Relaxed structures from a DFT study of the hcp Ru(0001) / about 7 Å of melt-quenched TiO / hcp Ru(0001) junction

They can include metastable forms and reference structures, such as a clean host or a free molecule. Learned potentials proposed many of the starting structures, and made any amorphous part.

One of the parted halves (O4Ru60Ti6), relaxed in r2SCAN with the first 24 atoms held:
70
Lattice="9.3681 0 0 -4.6841 8.1131 0 0 0 40" pbc="T T F"
Ru 1.543 0.466 30.804
Ru 6.227 0.466 30.804
Ru -0.799 1.818 30.804
Ru 3.885 1.818 30.804
Ru 1.543 3.17 30.804
Ru 6.227 3.17 30.804
Ru -0.799 4.522 30.804
Ru 3.885 4.522 30.804
Ru -3.141 5.874 30.804
Ru 1.543 5.874 30.804
Ru -0.799 7.227 30.804
Ru 3.885 7.227 30.804
Ru 3.105 0.466 32.935
Ru 7.789 0.466 32.935
Ru 0.763 1.818 32.935
Ru 5.447 1.818 32.935
Ru -1.579 3.17 32.935
Ru 3.105 3.17 32.935
Ru 0.763 4.522 32.935
Ru 5.447 4.522 32.935
Ru -1.579 5.874 32.935
Ru 3.105 5.874 32.935
Ru -3.921 7.227 32.935
Ru 0.763 7.227 32.935
O 2.762 1.367 21.519
O 5.035 3.87 21.529
O 1.761 4.583 21.516
O -1.462 5.98 21.602
Ti 4.414 2.189 22.364
Ti 1.605 2.722 22.362
Ti 6.577 4.695 22.368
Ti 3.499 4.901 22.352
Ti 0.326 5.577 22.366
Ti -2.087 7.728 22.351
Ru -3.894 7.151 24.22
Ru -1.574 3.218 24.314
Ru 3.109 3.189 24.283
Ru 0.723 7.237 24.309
Ru 0.7 1.77 24.394
Ru 5.528 1.773 24.425
Ru 3.099 5.957 24.42
Ru 3.163 0.465 24.478
Ru 7.799 0.469 24.47
Ru 0.713 4.475 24.464
Ru 5.439 4.553 24.501
Ru -1.582 5.864 24.519
Ru 1.548 0.462 26.524
Ru 6.236 3.166 26.535
Ru -0.802 4.492 26.546
Ru -3.164 5.899 26.537
Ru 1.536 5.871 26.53
Ru 6.245 0.458 26.575
Ru -0.798 1.815 26.556
Ru 3.91 1.836 26.581
Ru 1.55 3.142 26.564
Ru 3.861 4.54 26.578
Ru -0.771 7.242 26.554
Ru 3.895 7.239 26.554
Ru 3.105 0.466 28.677
Ru 7.795 0.465 28.67
Ru 0.768 1.813 28.67
Ru 5.455 1.82 28.674
Ru -1.579 3.169 28.67
Ru 3.105 3.171 28.67
Ru 0.764 4.52 28.676
Ru 5.449 4.524 28.678
Ru -1.578 5.874 28.661
Ru 3.101 5.881 28.673
Ru -3.918 7.23 28.666
Ru 0.769 7.224 28.67

One of the parted halves (O7Ru60Ti8), relaxed in r2SCAN with the first 24 atoms held:
75
Lattice="9.3681 0 0 -4.6841 8.1131 0 0 0 40" pbc="T T F"
Ru 3.123 0 6.5
Ru 7.807 0 6.5
Ru 0.781 1.352 6.5
Ru 5.465 1.352 6.5
Ru -1.561 2.704 6.5
Ru 3.123 2.704 6.5
Ru 0.781 4.057 6.5
Ru 5.465 4.057 6.5
Ru -1.561 5.409 6.5
Ru 3.123 5.409 6.5
Ru -3.903 6.761 6.5
Ru 0.781 6.761 6.5
Ru 0 0 8.631
Ru 4.684 0 8.631
Ru 2.342 1.352 8.631
Ru 7.026 1.352 8.631
Ru 0 2.704 8.631
Ru 4.684 2.704 8.631
Ru -2.342 4.057 8.631
Ru 2.342 4.057 8.631
Ru 0 5.409 8.631
Ru 4.684 5.409 8.631
Ru -2.342 6.761 8.631
Ru 2.342 6.761 8.631
Ru 7.797 2.692 10.742
Ru 3.112 5.417 10.743
Ru -1.553 8.11 10.745
Ru 0.776 1.343 10.76
Ru 5.464 1.336 10.765
Ru 3.126 2.7 10.765
Ru 0.776 4.065 10.757
Ru 5.455 4.051 10.757
Ru -1.555 5.419 10.762
Ru 0.783 6.774 10.763
Ru 5.459 6.768 10.76
Ru 3.111 8.112 10.771
Ru -0.007 2.716 12.831
Ru 2.324 4.05 12.845
Ru 7.022 4.051 12.824
Ru 4.674 5.414 12.85
Ru 2.329 1.339 12.855
Ru 7.007 1.345 12.95
Ru 4.691 2.686 12.869
Ru 0.018 5.428 12.87
Ru -2.37 6.768 12.859
Ru 4.668 8.104 12.886
Ru 2.332 6.763 12.955
Ru -0.011 8.111 12.971
Ru -1.563 2.721 14.935
Ru 3.137 5.372 14.95
Ru 7.821 0.002 15.039
Ru 0.777 1.427 15.044
Ru 3.079 2.685 15.033
Ru 5.487 4.102 15.01
Ru -1.594 5.39 14.961
Ru -1.619 8.102 15.014
Ru 5.448 1.343 15.067
Ru 0.75 4.023 15.094
Ru 0.795 6.787 15.08
Ru 5.459 6.694 15.17
Ti 4.509 3.311 16.998
Ti 0.654 0.181 17.056
Ti -0.21 5.022 17.078
Ti -2.757 5.402 17.13
Ti 2.784 6.164 17.141
Ti 7.315 2.003 17.159
Ti 1.915 2.842 17.158
Ti 3.873 0.028 17.272
O 0.921 6.647 17.313
O 8.101 0.14 17.424
O 5.365 1.604 17.41
O -1.667 3.777 17.845
O 2.199 1.065 17.933
O 3.066 4.291 17.904
O -1.555 6.527 18.022

One of the parted halves (O16Ru60Ti15), relaxed in r2SCAN with the first 24 atoms held:
91
Lattice="9.3681 0 0 -4.6841 8.1131 0 0 0 40" pbc="T T F"
Ru 1.096 0.213 30.946
Ru 5.78 0.213 30.946
Ru 3.438 1.566 30.946
Ru 8.122 1.566 30.946
Ru 1.096 2.918 30.946
Ru 5.78 2.918 30.946
Ru -1.246 4.27 30.946
Ru 3.438 4.27 30.946
Ru 1.096 5.622 30.946
Ru 5.78 5.622 30.946
Ru -1.246 6.974 30.946
Ru 3.438 6.974 30.946
Ru 2.657 0.213 33.077
Ru 7.341 0.213 33.077
Ru 0.315 1.566 33.077
Ru 4.999 1.566 33.077
Ru 2.657 2.918 33.077
Ru 7.341 2.918 33.077
Ru 0.315 4.27 33.077
Ru 4.999 4.27 33.077
Ru -2.027 5.622 33.077
Ru 2.657 5.622 33.077
Ru 0.315 6.974 33.077
Ru 4.999 6.974 33.077
O 1.346 2.818 18.932
O 3.691 6.591 19
O 7.938 1.934 19.174
O 4.199 2.951 19.234
O 6.147 4.852 19.186
O -0.475 5.448 19.201
O 3.879 0.053 19.389
Ti -0.288 3.514 19.477
Ti 4.348 4.845 19.503
O 1.308 0.144 19.577
Ti 6.229 2.82 19.601
Ti 2.599 1.645 19.656
Ti -2.002 6.566 19.813
Ti 8.696 0.029 19.866
Ti 0.563 7.013 20.112
O 2.082 8.109 20.812
O -0.293 3.255 21.269
O 4.145 5.015 21.339
O 2.381 2.254 21.432
O 6.03 2.706 21.438
O 1.155 5.632 21.436
O -2.178 5.589 21.471
O 4.588 7.61 21.612
Ti 2.76 6.608 22.297
Ti 1.219 3.885 22.428
Ti 1.308 0.818 22.5
Ti 6.019 0.926 22.495
Ti 4.129 3.313 22.502
Ti -1.835 3.776 22.49
Ti -0.584 6.405 22.467
Ti 5.578 6.037 22.562
Ru 2.677 0.135 24.379
Ru 2.663 5.55 24.441
Ru 7.359 0.215 24.501
Ru 0.313 1.647 24.488
Ru 0.253 4.329 24.494
Ru 5.051 4.251 24.511
Ru 4.935 1.615 24.575
Ru 7.301 2.824 24.597
Ru 2.668 2.906 24.575
Ru -2.022 5.594 24.616
Ru 0.397 7.026 24.555
Ru 4.965 7.028 24.611
Ru 1.119 0.237 26.666
Ru 5.794 0.217 26.724
Ru 3.426 1.532 26.699
Ru 8.144 1.551 26.737
Ru 1.088 2.919 26.711
Ru 5.785 2.913 26.722
Ru -1.253 4.242 26.732
Ru 3.442 4.267 26.692
Ru 1.112 5.622 26.681
Ru 5.776 5.639 26.71
Ru 3.421 6.946 26.712
Ru -1.225 6.978 26.697
Ru 2.657 0.208 28.811
Ru 7.351 0.207 28.815
Ru 0.322 1.564 28.823
Ru 4.994 1.564 28.816
Ru 2.656 2.914 28.815
Ru 7.339 2.911 28.833
Ru 0.321 4.273 28.81
Ru 4.999 4.275 28.814
Ru -2.025 5.628 28.816
Ru 2.658 5.617 28.824
Ru 0.318 6.968 28.814
Ru 5.002 6.982 28.81

One of the parted halves (O16Ru60Ti15, net moment 0.6 μB), relaxed in r2SCAN with the first 24 atoms held:
91
Lattice="9.3681 0 0 -4.6841 8.1131 0 0 0 40" pbc="T T F"
Ru 1.096 0.213 30.946
Ru 5.78 0.213 30.946
Ru 3.438 1.566 30.946
Ru 8.122 1.566 30.946
Ru 1.096 2.918 30.946
Ru 5.78 2.918 30.946
Ru -1.246 4.27 30.946
Ru 3.438 4.27 30.946
Ru 1.096 5.622 30.946
Ru 5.78 5.622 30.946
Ru -1.246 6.974 30.946
Ru 3.438 6.974 30.946
Ru 2.657 0.213 33.077
Ru 7.341 0.213 33.077
Ru 0.315 1.566 33.077
Ru 4.999 1.566 33.077
Ru 2.657 2.918 33.077
Ru 7.341 2.918 33.077
Ru 0.315 4.27 33.077
Ru 4.999 4.27 33.077
Ru -2.027 5.622 33.077
Ru 2.657 5.622 33.077
Ru 0.315 6.974 33.077
Ru 4.999 6.974 33.077
O 1.376 2.889 18.949
O 3.646 6.586 18.96
O 7.89 2.186 19.054
O 4.135 3.011 19.243
O 6.096 4.826 19.208
O -0.437 5.461 19.194
O 3.927 0.122 19.415
Ti -0.215 3.558 19.425
Ti 4.302 4.903 19.499
O 1.349 0.162 19.584
Ti 6.135 2.835 19.601
Ti 2.62 1.617 19.689
Ti -1.999 6.631 19.844
Ti 8.657 0.041 19.855
Ti 0.58 7.017 20.103
O 6.745 0.054 20.795
O -0.303 3.273 21.234
O 4.122 5.048 21.342
O 2.386 2.246 21.442
O 1.167 5.648 21.431
O 5.986 2.725 21.463
O -2.164 5.568 21.468
O 4.593 7.613 21.627
Ti 2.764 6.621 22.302
Ti 1.211 3.889 22.416
Ti 1.303 0.81 22.493
Ti 6.023 0.952 22.509
Ti 4.137 3.348 22.514
Ti -1.831 3.78 22.488
Ti -0.582 6.414 22.468
Ti 5.591 6.048 22.551
Ru 2.675 0.132 24.373
Ru 2.668 5.551 24.432
Ru 7.362 0.216 24.508
Ru 0.315 1.647 24.486
Ru 0.253 4.328 24.48
Ru 5.055 4.258 24.514
Ru 4.932 1.616 24.582
Ru 7.302 2.821 24.593
Ru 2.664 2.906 24.576
Ru -2.023 5.595 24.615
Ru 0.402 7.027 24.552
Ru 4.97 7.024 24.616
Ru 1.119 0.239 26.668
Ru 5.794 0.217 26.725
Ru 3.424 1.532 26.7
Ru 8.146 1.552 26.737
Ru 1.088 2.92 26.712
Ru 5.787 2.914 26.722
Ru -1.251 4.243 26.732
Ru 3.44 4.266 26.693
Ru 1.111 5.621 26.678
Ru 5.777 5.64 26.711
Ru 3.421 6.946 26.712
Ru -1.225 6.978 26.697
Ru 2.658 0.208 28.811
Ru 7.351 0.207 28.815
Ru 0.322 1.564 28.823
Ru 4.994 1.565 28.817
Ru 2.656 2.915 28.815
Ru 7.34 2.912 28.833
Ru 0.322 4.274 28.81
Ru 4.999 4.275 28.813
Ru -2.024 5.628 28.816
Ru 2.658 5.617 28.823
Ru 0.318 6.968 28.814
Ru 5.002 6.982 28.811

One of the parted halves (O7Ru60Ti8), relaxed in r2SCAN with the first 24 atoms held:
75
Lattice="9.3681 0 0 -4.6841 8.1131 0 0 0 40" pbc="T T F"
Ru 3.123 0 6.5
Ru 7.807 0 6.5
Ru 0.781 1.352 6.5
Ru 5.465 1.352 6.5
Ru -1.561 2.704 6.5
Ru 3.123 2.704 6.5
Ru 0.781 4.057 6.5
Ru 5.465 4.057 6.5
Ru -1.561 5.409 6.5
Ru 3.123 5.409 6.5
Ru -3.903 6.761 6.5
Ru 0.781 6.761 6.5
Ru 0 0 8.631
Ru 4.684 0 8.631
Ru 2.342 1.352 8.631
Ru 7.026 1.352 8.631
Ru 0 2.704 8.631
Ru 4.684 2.704 8.631
Ru -2.342 4.057 8.631
Ru 2.342 4.057 8.631
Ru 0 5.409 8.631
Ru 4.684 5.409 8.631
Ru -2.342 6.761 8.631
Ru 2.342 6.761 8.631
Ru -1.574 5.412 10.75
Ru 3.117 0 10.771
Ru 7.802 0.002 10.757
Ru 0.783 1.339 10.764
Ru 5.466 1.355 10.769
Ru 3.116 2.705 10.755
Ru 7.802 2.703 10.764
Ru 0.784 4.052 10.763
Ru 5.46 4.051 10.764
Ru 3.118 5.409 10.774
Ru 0.784 6.758 10.756
Ru 5.46 6.758 10.77
Ru 7.028 1.348 12.922
Ru 2.342 1.352 12.891
Ru 0.015 2.688 12.854
Ru 4.657 2.709 12.884
Ru 2.347 4.067 12.886
Ru 7.011 4.062 12.87
Ru -0.031 5.403 12.851
Ru 4.689 5.401 12.868
Ru -2.366 6.771 12.888
Ru 2.345 6.766 12.9
Ru 0 8.103 12.851
Ru 4.66 8.104 12.868
Ru -1.527 2.727 14.948
Ru 0.787 6.722 14.939
Ru 0.793 1.282 15.027
Ru 5.441 1.353 14.97
Ru 3.09 2.717 15.046
Ru 0.738 4.075 15
Ru -1.566 5.4 14.974
Ru 3.102 8.112 15.046
Ru 3.208 0.035 15.129
Ru 5.529 3.946 15.116
Ru 3.154 5.45 15.055
Ru 5.44 6.794 15.069
Ti 0.755 2.366 17.118
Ti 2.188 4.804 17.115
Ti 5.221 5.113 17.089
Ti -2.594 7.678 17.116
Ti 7.012 1.996 17.197
Ti 0.948 7.699 17.187
O 7.436 0.173 17.268
Ti -0.871 4.948 17.269
Ti 3.79 2.233 17.351
O -0.92 3.08 17.944
O -2.51 5.874 17.926
O 0.735 5.916 17.933
O 2.131 1.332 18.01
O 3.77 4.13 18.005
O 5.321 1.388 18.08

One of the parted halves (O16Ru60Ti15), relaxed in r2SCAN with the first 24 atoms held:
91
Lattice="9.3681 0 0 -4.6841 8.1131 0 0 0 40" pbc="T T F"
Ru 1.229 0.373 30.94
Ru 5.913 0.373 30.94
Ru 3.571 1.725 30.94
Ru 8.255 1.725 30.94
Ru 1.229 3.077 30.94
Ru 5.913 3.077 30.94
Ru -1.113 4.43 30.94
Ru 3.571 4.43 30.94
Ru 1.229 5.782 30.94
Ru 5.913 5.782 30.94
Ru -1.113 7.134 30.94
Ru 3.571 7.134 30.94
Ru 2.79 0.373 33.071
Ru 7.474 0.373 33.071
Ru 0.448 1.725 33.071
Ru 5.132 1.725 33.071
Ru 2.79 3.077 33.071
Ru 7.474 3.077 33.071
Ru 0.448 4.43 33.071
Ru 5.132 4.43 33.071
Ru -1.894 5.782 33.071
Ru 2.79 5.782 33.071
Ru 0.448 7.134 33.071
Ru 5.132 7.134 33.071
O -1.519 3.946 18.744
O 3.347 1.142 18.946
O 6.601 1.123 19.236
O -2.282 6.408 19.324
O 4.293 3.878 19.417
O 1.291 5.984 19.417
O 4.663 7.5 19.39
Ti 1.969 0.035 19.522
Ti 4.941 1.928 19.672
Ti -0.602 5.215 19.732
Ti 5.092 5.612 19.779
Ti 2.69 7.269 19.801
Ti -1.367 2.619 20.019
Ti 2.417 4.395 20.003
O 0.537 3.599 20.19
O 6.421 2.896 21.112
O 2.057 0.334 21.308
O 4.613 1.135 21.272
O -0.518 1.513 21.377
O -0.869 5.916 21.53
O 2.705 3.311 21.578
O 5.679 5.457 21.556
O 2.176 7.727 21.567
Ti 0.678 2.925 22.227
Ti -2.084 4.269 22.284
Ti 6.2 1.39 22.438
Ti 3.897 4.766 22.506
Ti 0.945 6.28 22.46
Ti 3.197 1.608 22.552
Ti -2.354 6.921 22.558
Ti 3.965 8.066 22.569
Ru 0.421 4.4 24.361
Ru 2.822 5.809 24.437
Ru 0.497 1.69 24.509
Ru 7.465 3.061 24.457
Ru 5.183 7.133 24.542
Ru 0.417 7.205 24.454
Ru 2.759 0.349 24.633
Ru 7.492 0.43 24.587
Ru 5.127 1.762 24.561
Ru 2.784 3.083 24.593
Ru 5.201 4.417 24.59
Ru -1.906 5.741 24.623
Ru 1.228 5.774 26.634
Ru 1.217 0.371 26.714
Ru 5.906 0.358 26.707
Ru 3.576 1.733 26.727
Ru 8.282 1.732 26.703
Ru 1.219 3.082 26.66
Ru 5.94 3.071 26.702
Ru -1.074 4.403 26.702
Ru 3.585 4.44 26.664
Ru 5.912 5.77 26.727
Ru -1.081 7.127 26.73
Ru 3.571 7.109 26.701
Ru 2.791 0.369 28.815
Ru 7.477 0.367 28.802
Ru 0.459 1.731 28.811
Ru 5.136 1.725 28.812
Ru 2.788 3.087 28.803
Ru 7.486 3.072 28.806
Ru 0.462 4.434 28.802
Ru 5.131 4.422 28.816
Ru -1.881 5.768 28.808
Ru 2.783 5.778 28.802
Ru 0.461 7.126 28.814
Ru 5.128 7.128 28.814

One of the parted halves (O16Ru60Ti15, net moment 0.6 μB), relaxed in r2SCAN with the first 24 atoms held:
91
Lattice="9.3681 0 0 -4.6841 8.1131 0 0 0 40" pbc="T T F"
Ru 1.229 0.373 30.94
Ru 5.913 0.373 30.94
Ru 3.571 1.725 30.94
Ru 8.255 1.725 30.94
Ru 1.229 3.077 30.94
Ru 5.913 3.077 30.94
Ru -1.113 4.43 30.94
Ru 3.571 4.43 30.94
Ru 1.229 5.782 30.94
Ru 5.913 5.782 30.94
Ru -1.113 7.134 30.94
Ru 3.571 7.134 30.94
Ru 2.79 0.373 33.071
Ru 7.474 0.373 33.071
Ru 0.448 1.725 33.071
Ru 5.132 1.725 33.071
Ru 2.79 3.077 33.071
Ru 7.474 3.077 33.071
Ru 0.448 4.43 33.071
Ru 5.132 4.43 33.071
Ru -1.894 5.782 33.071
Ru 2.79 5.782 33.071
Ru 0.448 7.134 33.071
Ru 5.132 7.134 33.071
O -1.491 4.016 18.779
O 3.419 1.229 18.927
O 6.67 1.2 19.23
O -2.131 6.504 19.322
O 4.807 7.553 19.317
O 4.394 3.918 19.394
Ti 2.052 0.098 19.51
O 1.424 5.983 19.546
Ti 5.012 1.993 19.653
Ti 5.228 5.653 19.729
Ti -0.526 5.254 19.761
Ti 2.808 7.395 19.804
Ti -1.297 2.674 20.044
Ti 2.515 4.392 19.964
O 0.596 3.583 20.203
O 6.489 2.955 21.131
O 2.126 0.402 21.303
O 4.658 1.234 21.262
O -0.518 1.459 21.368
O 2.78 3.395 21.606
O 5.792 5.507 21.563
O -0.819 5.956 21.553
O 2.129 7.766 21.583
Ti 0.697 2.905 22.222
Ti -1.993 4.308 22.306
Ti 6.246 1.444 22.427
Ti 4.038 4.817 22.49
Ti 0.969 6.32 22.488
Ti -2.328 6.972 22.54
Ti 3.929 8.012 22.55
Ti 3.25 1.662 22.555
Ru 0.426 4.391 24.372
Ru 2.83 5.808 24.425
Ru 0.486 1.687 24.52
Ru 7.472 3.056 24.481
Ru 5.19 7.132 24.531
Ru 0.409 7.209 24.467
Ru 2.761 0.356 24.63
Ru 7.489 0.43 24.595
Ru 5.137 1.759 24.565
Ru 2.778 3.092 24.589
Ru 5.203 4.411 24.579
Ru -1.906 5.75 24.629
Ru 1.232 5.772 26.63
Ru 1.217 0.37 26.71
Ru 5.907 0.359 26.709
Ru 3.574 1.737 26.724
Ru 8.284 1.729 26.707
Ru 1.221 3.079 26.659
Ru 5.938 3.072 26.708
Ru -1.075 4.404 26.7
Ru 3.586 4.439 26.666
Ru 5.908 5.769 26.723
Ru -1.084 7.129 26.728
Ru 3.572 7.107 26.697
Ru 2.791 0.371 28.814
Ru 7.477 0.365 28.802
Ru 0.46 1.73 28.813
Ru 5.135 1.723 28.813
Ru 2.788 3.087 28.803
Ru 7.487 3.073 28.806
Ru 0.461 4.434 28.799
Ru 5.13 4.422 28.816
Ru -1.882 5.769 28.807
Ru 2.783 5.778 28.801
Ru 0.46 7.124 28.813
Ru 5.128 7.127 28.812
